Relaxed structures: amorphous Sc1O0.91N0.39 on 4H-SiC

The learned potential PET-MAD made the insulator by melting and quenching. DFT then relaxed each cell, the stacks only partly.

A periodic stack with two interfaces, and hydrogen caps where the channel is cut (C120H24N21O48Sc45Si120), relaxed in r2SCAN:
378
Lattice="9.2284 5.328 0 -9.2284 5.328 0 0 0 43.8197" pbc="T T T"
Si 0.006 5.349 0.012
Si -3.069 5.354 0.004
Si 1.546 2.654 0.375
C -3.059 1.803 0.585
C -0.007 1.779 0.621
C -7.684 4.439 0.608
C 4.627 4.442 0.63
C -4.607 4.463 0.614
C -1.521 4.452 0.598
C 1.56 4.454 0.587
C 7.706 4.455 0.604
C -6.139 7.095 0.63
C -3.079 7.113 0.625
C 0.023 7.104 0.613
C 3.095 7.112 0.592
Si -3.076 1.783 2.479
Si -0.011 1.769 2.544
Si -4.615 4.437 2.499
Si -1.541 4.443 2.499
Si 1.543 4.449 2.548
Si 4.624 4.446 2.502
Si -3.074 7.109 2.502
Si 0.002 7.107 2.497
Si 3.086 7.106 2.482
Si -1.534 9.767 2.486
Si 1.537 9.757 2.494
Si -6.144 7.095 2.554
C -1.538 0.888 3.142
C 1.538 0.888 3.142
C -6.152 3.552 3.142
C -3.076 3.552 3.142
C 0 3.552 3.142
C 3.076 3.552 3.142
C 6.152 3.552 3.142
C -4.614 6.216 3.142
C -1.538 6.216 3.142
C 1.538 6.216 3.142
C 4.614 6.216 3.142
C 0 8.88 3.142
Si -1.538 0.888 5.036
Si 1.538 0.888 5.036
Si -6.152 3.552 5.036
Si -3.076 3.552 5.036
Si 0 3.552 5.036
Si 3.076 3.552 5.036
Si 6.152 3.552 5.036
Si -4.614 6.216 5.036
Si -1.538 6.216 5.036
Si 1.538 6.216 5.036
Si 4.614 6.216 5.036
Si 0 8.88 5.036
C -3.076 1.776 5.666
C 0 1.776 5.666
C 3.076 1.776 5.666
C -7.69 4.44 5.666
C -4.614 4.44 5.666
C -1.538 4.44 5.666
C 1.538 4.44 5.666
C 4.614 4.44 5.666
C 7.69 4.44 5.666
C -3.076 7.104 5.666
C 0 7.104 5.666
C 3.076 7.104 5.666
Si -3.076 1.776 7.554
Si 0 1.776 7.554
Si 3.076 1.776 7.554
Si -7.69 4.44 7.554
Si -4.614 4.44 7.554
Si -1.538 4.44 7.554
Si 1.538 4.44 7.554
Si 4.614 4.44 7.554
Si 7.69 4.44 7.554
Si -3.076 7.104 7.554
Si 0 7.104 7.554
Si 3.076 7.104 7.554
C 0 0 8.178
C -4.614 2.664 8.178
C -1.538 2.664 8.178
C 1.538 2.664 8.178
C 4.614 2.664 8.178
C -6.152 5.328 8.178
C -3.076 5.328 8.178
C 0 5.328 8.178
C 3.076 5.328 8.178
C 6.152 5.328 8.178
C -1.538 7.992 8.178
C 1.538 7.992 8.178
Si 0 0 10.071
Si -4.614 2.664 10.071
Si -1.538 2.664 10.071
Si 1.538 2.664 10.071
Si 4.614 2.664 10.071
Si -6.152 5.328 10.071
Si -3.076 5.328 10.071
Si 0 5.328 10.071
Si 3.076 5.328 10.071
Si 6.152 5.328 10.071
Si -1.538 7.992 10.071
Si 1.538 7.992 10.071
C -3.076 1.776 10.702
C 0 1.776 10.702
C 3.076 1.776 10.702
C -7.69 4.44 10.702
C -4.614 4.44 10.702
C -1.538 4.44 10.702
C 1.538 4.44 10.702
C 4.614 4.44 10.702
C 7.69 4.44 10.702
C -3.076 7.104 10.702
C 0 7.104 10.702
C 3.076 7.104 10.702
H -3.076 1.776 11.772
H 0 1.776 11.772
H 3.076 1.776 11.772
H -7.69 4.44 11.772
H -4.614 4.44 11.772
H -1.538 4.44 11.772
H 1.538 4.44 11.772
H 4.614 4.44 11.772
H 7.69 4.44 11.772
H -3.076 7.104 11.772
H 0 7.104 11.772
H 3.076 7.104 11.772
H -3.076 1.776 15.632
H 0 1.776 15.632
H 3.076 1.776 15.632
H -7.69 4.44 15.632
H -4.614 4.44 15.632
H -1.538 4.44 15.632
H 1.538 4.44 15.632
H 4.614 4.44 15.632
H 7.69 4.44 15.632
H -3.076 7.104 15.632
H 0 7.104 15.632
H 3.076 7.104 15.632
C -3.076 1.776 16.702
C 0 1.776 16.702
C 3.076 1.776 16.702
C -7.69 4.44 16.702
C -4.614 4.44 16.702
C -1.538 4.44 16.702
C 1.538 4.44 16.702
C 4.614 4.44 16.702
C 7.69 4.44 16.702
C -3.076 7.104 16.702
C 0 7.104 16.702
C 3.076 7.104 16.702
Si 0 0 17.333
Si -4.614 2.664 17.333
Si -1.538 2.664 17.333
Si 1.538 2.664 17.333
Si 4.614 2.664 17.333
Si -6.152 5.328 17.333
Si -3.076 5.328 17.333
Si 0 5.328 17.333
Si 3.076 5.328 17.333
Si 6.152 5.328 17.333
Si -1.538 7.992 17.333
Si 1.538 7.992 17.333
C 0 0 19.227
C -4.614 2.664 19.227
C -1.538 2.664 19.227
C 1.538 2.664 19.227
C 4.614 2.664 19.227
C -6.152 5.328 19.227
C -3.076 5.328 19.227
C 0 5.328 19.227
C 3.076 5.328 19.227
C 6.152 5.328 19.227
C -1.538 7.992 19.227
C 1.538 7.992 19.227
Si -3.076 1.776 19.85
Si 0 1.776 19.85
Si 3.076 1.776 19.85
Si -7.69 4.44 19.85
Si -4.614 4.44 19.85
Si -1.538 4.44 19.85
Si 1.538 4.44 19.85
Si 4.614 4.44 19.85
Si 7.69 4.44 19.85
Si -3.076 7.104 19.85
Si 0 7.104 19.85
Si 3.076 7.104 19.85
C -3.076 1.776 21.738
C 0 1.776 21.738
C 3.076 1.776 21.738
C -7.69 4.44 21.738
C -4.614 4.44 21.738
C -1.538 4.44 21.738
C 1.538 4.44 21.738
C 4.614 4.44 21.738
C 7.69 4.44 21.738
C -3.076 7.104 21.738
C 0 7.104 21.738
C 3.076 7.104 21.738
Si -1.538 0.888 22.368
Si 1.538 0.888 22.368
Si -6.152 3.552 22.368
Si -3.076 3.552 22.368
Si 0 3.552 22.368
Si 3.076 3.552 22.368
Si 6.152 3.552 22.368
Si -4.614 6.216 22.368
Si -1.538 6.216 22.368
Si 1.538 6.216 22.368
Si 4.614 6.216 22.368
Si 0 8.88 22.368
C -1.538 0.888 24.262
C 1.538 0.888 24.262
C -6.152 3.552 24.262
C -3.076 3.552 24.262
C 0 3.552 24.262
C 3.076 3.552 24.262
C 6.152 3.552 24.262
C -4.614 6.216 24.262
C -1.538 6.216 24.262
C 1.538 6.216 24.262
C 4.614 6.216 24.262
C 0 8.88 24.262
Si 0.001 1.773 24.895
Si -4.617 4.437 24.899
Si -1.54 4.436 24.895
Si 1.538 4.435 24.898
Si 4.614 4.439 24.897
Si 7.688 4.439 24.9
Si -6.152 7.102 24.894
Si -3.076 7.101 24.896
Si -0.006 7.101 24.895
Si 3.07 7.101 24.892
Si 6.147 7.104 24.898
Si 1.537 9.766 24.899
C -0.003 1.762 26.781
C -4.632 4.429 26.799
C -1.549 4.423 26.766
C 1.536 4.421 26.799
C 4.61 4.434 26.796
C 7.678 4.434 26.829
C -6.156 7.097 26.782
C -3.086 7.094 26.785
C -0.026 7.09 26.784
C 3.049 7.09 26.778
C 6.13 7.1 26.789
C 1.527 9.757 26.802
Si -0.004 0.002 27.405
Si 1.531 2.644 27.407
Si -1.543 2.66 27.443
Si -6.16 5.329 27.408
Si -3.078 5.3 27.41
Si -0.021 5.293 27.402
Si 3.067 5.316 27.403
Si 6.131 5.338 27.408
Si -4.622 7.979 27.441
Si -1.559 7.966 27.407
Si 1.507 7.965 27.432
Si 4.578 7.98 27.401
O -3.096 5.35 29.029
O -0.011 5.308 29.019
N -1.53 2.594 29.117
O 1.548 2.552 29.064
O 6.134 5.349 29.109
O -6.26 5.388 29.069
O 3.154 5.352 29.062
O 4.5 7.903 29.052
O -1.586 7.962 29.116
O -0.003 10.629 29.105
N 4.599 2.669 29.162
N 1.45 7.938 29.156
Sc -3.094 2.113 30.213
Sc -0.076 6.814 30.166
Sc -3.184 6.882 30.167
Sc 2.966 7.013 30.241
Sc 1.603 9.714 30.16
Sc 3.039 1.865 30.27
Sc -0.047 2.095 30.332
Sc 4.537 4.463 30.323
Sc 7.646 4.598 30.321
O 4.567 6.354 31.328
O 3.33 3.452 31.54
O -7.63 6.047 31.489
O -3.078 8.816 31.51
N -1.41 0.885 31.578
O -1.606 6.299 31.645
O 1.292 6.345 31.628
O -0.113 8.918 31.576
O -4.641 6.318 31.679
O 2.861 8.749 31.669
O -0.065 3.285 31.937
O -3.108 3.375 31.853
Sc 0.263 4.915 32.843
Sc -3.076 5.224 32.804
Sc -6.189 5.336 32.823
Sc -1.703 8.056 32.821
Sc 9.164 5.306 32.925
Sc 4.55 7.745 32.881
Sc -1.657 2.51 33.061
Sc 4.487 2.936 33.057
Sc 1.495 7.849 33.058
O 1.616 9.716 33.942
O -4.746 4.512 33.953
N -1.602 4.419 34.092
O 1.652 4.184 34.2
O -5.994 6.993 34.159
N -3.031 7.041 34.166
N 3.03 7.062 34.158
N -3.265 1.997 34.298
N -1.137 9.364 34.283
O 0.246 6.606 34.401
O 4.92 4.281 34.5
O 0.198 1.38 34.71
Sc 1.771 2.528 35.216
Sc 1.9 5.801 35.322
Sc -1.481 6.004 35.322
Sc 4.881 6.087 35.466
Sc -4.588 6.215 35.579
Sc 3.203 8.731 35.641
Sc -2.752 8.842 35.572
Sc -2.721 3.276 35.85
Sc 0.134 10.161 35.771
N -4.406 4.458 36.698
O 3.207 6.737 36.683
N 1.801 9.581 36.756
O -1.392 4.624 36.916
O 6.22 6.936 36.892
O 3.124 1.808 36.998
N -2.944 7.145 36.98
O 1.686 4.32 37.063
O -1.449 9.68 37.089
O 4.888 4.515 37.206
Sc -6.232 5.038 38.175
Sc -2.989 5.236 38.233
Sc 3.316 5.486 38.222
Sc 6.429 5.551 38.233
Sc 0.097 5.01 38.32
Sc -4.414 7.946 38.259
Sc 1.836 2.584 38.507
Sc -1.416 8.091 38.471
O -4.59 6.107 39.214
O -7.674 6.176 39.447
N -1.239 6.15 39.365
O 3.25 3.629 39.481
O 6.249 3.64 39.47
N 0.318 3.494 39.646
O 1.727 6.027 39.568
O 4.696 6.154 39.604
O -6.106 3.767 39.796
O -3.043 3.835 39.823
O 7.574 6.19 39.758
O -0.101 8.847 39.824
Sc -0.13 1.679 40.661
Sc -7.694 4.498 40.928
Sc 1.671 4.535 40.912
Sc -4.607 4.764 40.944
Sc 3.146 7.241 40.902
Sc -3.107 1.87 40.961
Sc -1.553 4.536 40.962
Sc -0.065 7.166 41.002
Sc 4.7 4.242 41.063
Sc -1.548 9.715 41.138
N 0.075 0.131 42.047
N -1.399 2.717 42
N -4.605 2.807 42.024
N 3.132 5.305 42.033
N 1.584 8.001 42.018
O 0.1 5.299 42.132
N 6.106 5.362 42.069
N -1.496 7.952 42.102
O 4.495 2.66 42.189
O -6.169 5.348 42.163
O -3.032 5.311 42.175
Si -4.602 2.696 43.735
Si -1.525 2.683 43.719
Si 3.139 5.348 43.749
Si 1.559 7.993 43.736
Si 4.628 2.676 43.8
Si -9.206 5.329 43.753
Si -6.157 5.314 43.808
Si 6.159 5.344 43.776
Si -1.534 7.991 43.775

A periodic stack with two interfaces, and hydrogen caps where the channel is cut (C120H24N21O48Sc45Si120), relaxed in r2SCAN:
378
Lattice="9.2284 5.328 0 -9.2284 5.328 0 0 0 46.2785" pbc="T T T"
Si 1.528 2.697 0.33
Si -1.525 8.001 0.305
C -0.028 1.802 0.596
C 3.072 1.786 0.618
C -1.55 4.441 0.566
C -7.693 4.473 0.638
C -4.613 4.463 0.612
C 1.516 4.472 0.626
C 4.603 4.454 0.614
C 7.698 4.473 0.604
C -3.111 7.123 0.555
C 3.042 7.145 0.629
C 6.137 7.096 0.579
C 0.004 7.109 0.662
Si -0.009 1.781 2.536
Si -7.684 4.438 2.505
Si -4.612 4.436 2.488
Si -1.546 4.436 2.467
Si 1.53 4.45 2.536
Si 4.615 4.447 2.499
Si 7.695 4.446 2.535
Si -6.148 7.104 2.54
Si -3.083 7.103 2.514
Si 0.005 7.101 2.539
Si 3.074 7.118 2.493
Si 6.142 7.104 2.48
C -1.538 0.888 3.142
C 1.538 0.888 3.142
C -6.152 3.552 3.142
C -3.076 3.552 3.142
C 0 3.552 3.142
C 3.076 3.552 3.142
C 6.152 3.552 3.142
C -4.614 6.216 3.142
C -1.538 6.216 3.142
C 1.538 6.216 3.142
C 4.614 6.216 3.142
C 0 8.88 3.142
Si -1.538 0.888 5.036
Si 1.538 0.888 5.036
Si -6.152 3.552 5.036
Si -3.076 3.552 5.036
Si 0 3.552 5.036
Si 3.076 3.552 5.036
Si 6.152 3.552 5.036
Si -4.614 6.216 5.036
Si -1.538 6.216 5.036
Si 1.538 6.216 5.036
Si 4.614 6.216 5.036
Si 0 8.88 5.036
C -3.076 1.776 5.666
C 0 1.776 5.666
C 3.076 1.776 5.666
C -7.69 4.44 5.666
C -4.614 4.44 5.666
C -1.538 4.44 5.666
C 1.538 4.44 5.666
C 4.614 4.44 5.666
C 7.69 4.44 5.666
C -3.076 7.104 5.666
C 0 7.104 5.666
C 3.076 7.104 5.666
Si -3.076 1.776 7.554
Si 0 1.776 7.554
Si 3.076 1.776 7.554
Si -7.69 4.44 7.554
Si -4.614 4.44 7.554
Si -1.538 4.44 7.554
Si 1.538 4.44 7.554
Si 4.614 4.44 7.554
Si 7.69 4.44 7.554
Si -3.076 7.104 7.554
Si 0 7.104 7.554
Si 3.076 7.104 7.554
C 0 0 8.178
C -4.614 2.664 8.178
C -1.538 2.664 8.178
C 1.538 2.664 8.178
C 4.614 2.664 8.178
C -6.152 5.328 8.178
C -3.076 5.328 8.178
C 0 5.328 8.178
C 3.076 5.328 8.178
C 6.152 5.328 8.178
C -1.538 7.992 8.178
C 1.538 7.992 8.178
Si 0 0 10.071
Si -4.614 2.664 10.071
Si -1.538 2.664 10.071
Si 1.538 2.664 10.071
Si 4.614 2.664 10.071
Si -6.152 5.328 10.071
Si -3.076 5.328 10.071
Si 0 5.328 10.071
Si 3.076 5.328 10.071
Si 6.152 5.328 10.071
Si -1.538 7.992 10.071
Si 1.538 7.992 10.071
C -3.076 1.776 10.702
C 0 1.776 10.702
C 3.076 1.776 10.702
C -7.69 4.44 10.702
C -4.614 4.44 10.702
C -1.538 4.44 10.702
C 1.538 4.44 10.702
C 4.614 4.44 10.702
C 7.69 4.44 10.702
C -3.076 7.104 10.702
C 0 7.104 10.702
C 3.076 7.104 10.702
H -3.076 1.776 11.772
H 0 1.776 11.772
H 3.076 1.776 11.772
H -7.69 4.44 11.772
H -4.614 4.44 11.772
H -1.538 4.44 11.772
H 1.538 4.44 11.772
H 4.614 4.44 11.772
H 7.69 4.44 11.772
H -3.076 7.104 11.772
H 0 7.104 11.772
H 3.076 7.104 11.772
H -3.076 1.776 15.632
H 0 1.776 15.632
H 3.076 1.776 15.632
H -7.69 4.44 15.632
H -4.614 4.44 15.632
H -1.538 4.44 15.632
H 1.538 4.44 15.632
H 4.614 4.44 15.632
H 7.69 4.44 15.632
H -3.076 7.104 15.632
H 0 7.104 15.632
H 3.076 7.104 15.632
C -3.076 1.776 16.702
C 0 1.776 16.702
C 3.076 1.776 16.702
C -7.69 4.44 16.702
C -4.614 4.44 16.702
C -1.538 4.44 16.702
C 1.538 4.44 16.702
C 4.614 4.44 16.702
C 7.69 4.44 16.702
C -3.076 7.104 16.702
C 0 7.104 16.702
C 3.076 7.104 16.702
Si 0 0 17.333
Si -4.614 2.664 17.333
Si -1.538 2.664 17.333
Si 1.538 2.664 17.333
Si 4.614 2.664 17.333
Si -6.152 5.328 17.333
Si -3.076 5.328 17.333
Si 0 5.328 17.333
Si 3.076 5.328 17.333
Si 6.152 5.328 17.333
Si -1.538 7.992 17.333
Si 1.538 7.992 17.333
C 0 0 19.227
C -4.614 2.664 19.227
C -1.538 2.664 19.227
C 1.538 2.664 19.227
C 4.614 2.664 19.227
C -6.152 5.328 19.227
C -3.076 5.328 19.227
C 0 5.328 19.227
C 3.076 5.328 19.227
C 6.152 5.328 19.227
C -1.538 7.992 19.227
C 1.538 7.992 19.227
Si -3.076 1.776 19.85
Si 0 1.776 19.85
Si 3.076 1.776 19.85
Si -7.69 4.44 19.85
Si -4.614 4.44 19.85
Si -1.538 4.44 19.85
Si 1.538 4.44 19.85
Si 4.614 4.44 19.85
Si 7.69 4.44 19.85
Si -3.076 7.104 19.85
Si 0 7.104 19.85
Si 3.076 7.104 19.85
C -3.076 1.776 21.738
C 0 1.776 21.738
C 3.076 1.776 21.738
C -7.69 4.44 21.738
C -4.614 4.44 21.738
C -1.538 4.44 21.738
C 1.538 4.44 21.738
C 4.614 4.44 21.738
C 7.69 4.44 21.738
C -3.076 7.104 21.738
C 0 7.104 21.738
C 3.076 7.104 21.738
Si -1.538 0.888 22.369
Si 1.538 0.888 22.369
Si -6.152 3.552 22.369
Si -3.076 3.552 22.369
Si 0 3.552 22.369
Si 3.076 3.552 22.369
Si 6.152 3.552 22.369
Si -4.614 6.216 22.369
Si -1.538 6.216 22.369
Si 1.538 6.216 22.369
Si 4.614 6.216 22.369
Si 0 8.88 22.369
C -1.538 0.888 24.262
C 1.538 0.888 24.262
C -6.152 3.552 24.262
C -3.076 3.552 24.262
C 0 3.552 24.262
C 3.076 3.552 24.262
C 6.152 3.552 24.262
C -4.614 6.216 24.262
C -1.538 6.216 24.262
C 1.538 6.216 24.262
C 4.614 6.216 24.262
C 0 8.88 24.262
Si 0.001 1.777 24.905
Si -4.611 4.43 24.885
Si -1.537 4.436 24.927
Si 1.538 4.443 24.891
Si 4.613 4.44 24.892
Si -6.146 7.097 24.88
Si -3.079 7.095 24.883
Si 0.006 7.099 24.926
Si 3.069 7.108 24.915
Si 6.16 7.097 24.906
Si -1.534 9.755 24.879
Si 1.541 9.763 24.903
C -1.52 9.712 26.749
C 0.017 1.77 26.81
C -7.678 4.439 26.79
C -4.598 4.391 26.758
C -1.538 4.417 26.849
C 1.55 4.432 26.763
C 4.616 4.43 26.782
C -6.121 7.072 26.757
C -3.094 7.066 26.756
C 0.008 7.076 26.835
C 3.068 7.108 26.813
C 6.181 7.06 26.805
Si 1.598 2.656 27.351
Si -6.111 5.294 27.378
Si -3.099 5.298 27.416
Si 3.078 5.333 27.398
Si 6.191 5.26 27.381
Si -1.564 7.922 27.387
Si 4.636 7.944 27.395
Si -4.608 7.98 27.381
Si -0.005 10.631 27.368
Si -1.528 2.632 27.503
Si 0.016 5.294 27.475
Si 1.526 8.021 27.556
O 1.774 2.715 28.986
O 4.614 2.689 29.031
O 6.318 5.119 29.013
O -6.002 5.221 29.025
O -1.772 7.839 29.024
O 4.755 7.906 29.046
O -0.076 10.56 29.015
O -1.463 2.581 29.148
O 0.137 5.199 29.116
O -3.28 5.329 29.06
O 3.06 5.372 29.054
N 1.468 8.124 29.269
Sc 0.264 3.02 30.177
Sc -7.641 4.888 30.17
Sc 1.569 6.303 30.174
Sc -1.297 9.372 30.209
Sc -4.536 4.183 30.305
Sc -3.369 6.981 30.328
Sc 3.351 3.678 30.366
Sc 5.66 6.456 30.364
O 1.495 4.311 31.282
N 0.952 1.417 31.378
O 4.412 5.216 31.418
O 7.092 5.422 31.535
O -4.003 2.623 31.625
O -6.148 4.694 31.642
O -2.138 7.963 31.622
O -3.163 5.321 31.723
O 0.282 9.447 31.748
N 4.269 2.484 31.823
O 2.012 6.874 32.151
Sc -0.453 0.515 32.529
Sc -6.554 6.68 32.547
Sc 5.689 3.969 32.561
Sc 1.909 8.731 32.855
Sc 3.874 6.441 33.123
Sc -2.044 6.458 33.073
Sc -3.674 3.794 33.225
Sc 1.305 4.562 33.274
O 1.482 2.675 33.893
N 3.827 8.328 34.031
N 5.412 5.365 34.107
O -0.345 5.548 34.122
O -2.126 2.987 34.271
O -6.938 5.432 34.296
O -3.153 5.384 34.409
O -2.556 7.979 34.358
N 2.626 5.377 34.635
N 8.553 5.644 34.691
O 0.909 8.295 34.718
Sc 1.036 1.347 35.24
Sc 6.756 6.545 35.189
Sc -0.94 8.985 35.202
Sc -6.29 3.875 35.52
Sc -1.557 4.501 35.587
Sc 1.262 6.415 35.627
Sc 4.351 4.68 35.672
Sc -3.759 6.722 35.778
O -5.197 5.167 36.821
O 2.452 7.663 36.825
O 4.731 2.954 36.882
N 5.875 5.514 36.866
N -2.408 5.917 36.938
O 0.234 5.107 36.998
O -1.178 8.457 37.093
O 1.411 1.885 37.174
N -1.986 2.988 37.36
Sc 0.103 3.258 38.047
Sc 6.302 3.813 38.006
Sc -3.261 4.615 38.15
Sc -6.206 6.262 38.154
Sc -0.904 6.638 38.192
Sc 6.035 6.838 38.296
Sc 2.491 8.16 38.659
N -7.215 4.837 39.332
O 1.115 6.862 39.431
O 4.418 7.909 39.387
O -1.782 5.193 39.462
O -4.546 5.901 39.451
N 5.901 5.253 39.742
N -1.735 7.987 39.786
N 0.877 3.073 39.987
Sc -2.937 6.355 40.572
Sc 1.049 1.019 40.727
Sc 1.336 5 40.682
Sc -5.71 4.608 40.876
Sc 4.664 6.424 40.903
Sc 0.372 8.161 40.875
Sc 6.905 4.033 41.076
N 3.115 5.322 41.782
O 2.166 8.486 41.822
O 0.07 6.379 41.92
N -0.445 10.194 41.867
O -3.907 4.79 41.969
N -6.59 6.015 42.02
O -3.088 7.579 42.299
O 6.046 6.846 42.364
Sc -7.716 4.566 43.339
Sc -4.776 6.318 43.303
Sc -3.304 3.402 43.425
Sc 7.669 6.035 43.399
Sc -1.427 6.317 43.435
Sc 1.711 6.497 43.422
Sc 4.28 4.59 43.47
N -3.072 5.367 44.435
O -1.65 2.54 44.53
N 0.008 5.573 44.519
N 1.363 8.184 44.526
O 0.013 0.158 44.638
O -4.635 2.748 44.632
O 4.419 2.721 44.57
O 6.192 5.133 44.572
O -6.164 5.409 44.634
N 3.01 5.399 44.606
Si -3.08 5.319 46.143
Si -1.58 2.679 46.187
Si 4.566 2.715 46.209
Si 6.127 5.315 46.223
Si -0.028 5.36 46.175
Si 1.503 8.046 46.189
Si 4.572 8.011 46.246
Si 0.037 0.021 46.262
Si -6.155 5.317 46.258
Si 3.062 5.383 46.265
